Relaxed surfaces of Ni2Sn (P4/nmm)

Miller indices refer to the conventional cell with roughly a = 3.7 Å, c = 6.1 Å. A slab's termination, or an adsorbate's site, needn't be the most stable one. Unless it was free, the lattice is the bulk crystal's, which may come from another functional.

A (001) slab (8 Ni and 4 Sn atoms), relaxed in r2SCAN:
12
Lattice="3.7223 0 0 0 3.7223 0 0 0 24.2426" pbc="T T F"
Sn 0 1.861 7.176
Ni 1.861 0 7.409
Ni 0 0 9.072
Ni 1.861 1.861 9.072
Ni 0 1.861 10.693
Sn 1.861 0 10.979
Sn 0 1.861 13.264
Ni 1.861 0 13.55
Ni 0 0 15.171
Ni 1.861 1.861 15.171
Ni 0 1.861 16.833
Sn 1.861 0 17.067

A (001) slab with H added as an adsorbate (1 H, 16 Ni and 8 Sn atoms), relaxed in r2SCAN with the first 16 atoms held:
25
Lattice="3.7223 3.7223 0 -3.7223 3.7223 0 0 0 24.2426" pbc="T T F"
Sn 0 1.861 5.926
Sn 0 5.583 5.926
Ni -1.861 3.722 6.159
Ni 1.861 3.722 6.159
Ni 0 0 7.822
Ni -1.861 1.861 7.822
Ni 1.861 1.861 7.822
Ni 0 3.722 7.822
Ni 0 1.861 9.443
Ni 0 5.583 9.443
Sn -1.861 3.722 9.729
Sn 1.861 3.722 9.729
Sn 0 1.861 12.014
Sn 0 5.583 12.014
Ni -1.861 3.722 12.3
Ni 1.861 3.722 12.3
Ni 0 0.016 13.924
Ni -1.845 1.861 13.924
Ni 1.846 1.861 13.924
Ni 0 3.706 13.924
Ni 0.001 5.582 15.519
Ni -0.001 1.862 15.755
Sn -1.862 3.723 15.815
Sn 1.862 3.722 15.815
H 0.011 1.85 17.232

A (001) slab with CO added as an adsorbate (1 C, 16 Ni, 1 O and 8 Sn atoms), relaxed in r2SCAN with the first 16 atoms held:
26
Lattice="3.7223 3.7223 0 -3.7223 3.7223 0 0 0 24.2426" pbc="T T F"
Sn 0 1.861 5.926
Sn 0 5.583 5.926
Ni -1.861 3.722 6.159
Ni 1.861 3.722 6.159
Ni 0 0 7.822
Ni -1.861 1.861 7.822
Ni 1.861 1.861 7.822
Ni 0 3.722 7.822
Ni 0 1.861 9.443
Ni 0 5.583 9.443
Sn -1.861 3.722 9.729
Sn 1.861 3.722 9.729
Sn 0 1.861 12.014
Sn 0 5.583 12.014
Ni -1.861 3.722 12.3
Ni 1.861 3.722 12.3
Ni 0 0.032 13.928
Ni -1.83 1.861 13.928
Ni 1.829 1.861 13.928
Ni 0 3.691 13.928
Ni 0 5.584 15.516
Sn -1.862 3.723 15.749
Sn 1.861 3.723 15.749
Ni -0.001 1.862 15.936
C -0.001 1.862 17.695
O 0.001 1.86 18.84

A (001) slab (16 Ni and 8 Sn atoms), relaxed in r2SCAN with the first 16 atoms held:
24
Lattice="3.7223 3.7223 0 -3.7223 3.7223 0 0 0 24.2426" pbc="T T F"
Sn 0 1.861 5.926
Sn 0 5.583 5.926
Ni -1.861 3.722 6.159
Ni 1.861 3.722 6.159
Ni 0 0 7.822
Ni -1.861 1.861 7.822
Ni 1.861 1.861 7.822
Ni 0 3.722 7.822
Ni 0 1.861 9.443
Ni 0 5.583 9.443
Sn -1.861 3.722 9.729
Sn 1.861 3.722 9.729
Sn 0 1.861 12.014
Sn 0 5.583 12.014
Ni -1.861 3.722 12.3
Ni 1.861 3.722 12.3
Ni 0 0 13.922
Ni -1.861 1.861 13.922
Ni 1.861 1.861 13.922
Ni 0 3.722 13.922
Ni 0 1.861 15.585
Ni 0 5.583 15.584
Sn -1.861 3.722 15.819
Sn 1.861 3.722 15.819

A (001) slab (16 Ni and 8 Sn atoms), relaxed in HSE06+D4 with the first 16 atoms held:
24
Lattice="3.7223 3.7223 0 -3.7223 3.7223 0 0 0 24.2426" pbc="T T F"
Sn 0 1.861 5.926
Sn 0 5.583 5.926
Ni -1.861 3.722 6.159
Ni 1.861 3.722 6.159
Ni 0 0 7.822
Ni -1.861 1.861 7.822
Ni 1.861 1.861 7.822
Ni 0 3.722 7.822
Ni 0 1.861 9.443
Ni 0 5.583 9.443
Sn -1.861 3.722 9.729
Sn 1.861 3.722 9.729
Sn 0 1.861 12.014
Sn 0 5.583 12.014
Ni -1.861 3.722 12.3
Ni 1.861 3.722 12.3
Ni 0 0 13.9
Ni -1.861 1.861 13.9
Ni 1.861 1.861 13.9
Ni 0 3.722 13.9
Ni 0 1.861 15.64
Ni 0 5.583 15.64
Sn -1.861 3.722 15.713
Sn 1.861 3.722 15.713

A (001) slab with H added as an adsorbate (1 H, 16 Ni and 8 Sn atoms), relaxed in HSE06+D4 with the first 16 atoms held:
25
Lattice="3.7223 3.7223 0 -3.7223 3.7223 0 0 0 24.2426" pbc="T T F"
Sn 0 1.861 5.926
Sn 0 5.583 5.926
Ni -1.861 3.722 6.159
Ni 1.861 3.722 6.159
Ni 0 0 7.822
Ni -1.861 1.861 7.822
Ni 1.861 1.861 7.822
Ni 0 3.722 7.822
Ni 0 1.861 9.443
Ni 0 5.583 9.443
Sn -1.861 3.722 9.729
Sn 1.861 3.722 9.729
Sn 0 1.861 12.014
Sn 0 5.583 12.014
Ni -1.861 3.722 12.3
Ni 1.861 3.722 12.3
Ni 0 0.009 13.9
Ni -1.851 1.861 13.9
Ni 1.852 1.861 13.9
Ni 0 3.712 13.9
Ni 0.001 5.582 15.58
Sn -1.863 3.724 15.717
Sn 1.862 3.722 15.717
Ni -0.001 1.863 15.795
H 0.013 1.848 17.251

A (001) slab with CO added as an adsorbate (1 C, 16 Ni, 1 O and 8 Sn atoms), relaxed in HSE06+D4 with the first 16 atoms held:
26
Lattice="3.7223 3.7223 0 -3.7223 3.7223 0 0 0 24.2426" pbc="T T F"
Sn 0 1.861 5.926
Sn 0 5.583 5.926
Ni -1.861 3.722 6.159
Ni 1.861 3.722 6.159
Ni 0 0 7.822
Ni -1.861 1.861 7.822
Ni 1.861 1.861 7.822
Ni 0 3.722 7.822
Ni 0 1.861 9.443
Ni 0 5.583 9.443
Sn -1.861 3.722 9.729
Sn 1.861 3.722 9.729
Sn 0 1.861 12.014
Sn 0 5.583 12.014
Ni -1.861 3.722 12.3
Ni 1.861 3.722 12.3
Ni 0 0.033 13.906
Ni -1.828 1.861 13.906
Ni 1.828 1.861 13.906
Ni 0 3.689 13.906
Sn -1.861 3.722 15.648
Sn 1.861 3.722 15.648
Ni 0 5.583 15.573
Ni 0 1.861 15.97
C 0 1.861 17.725
O 0.001 1.86 18.862
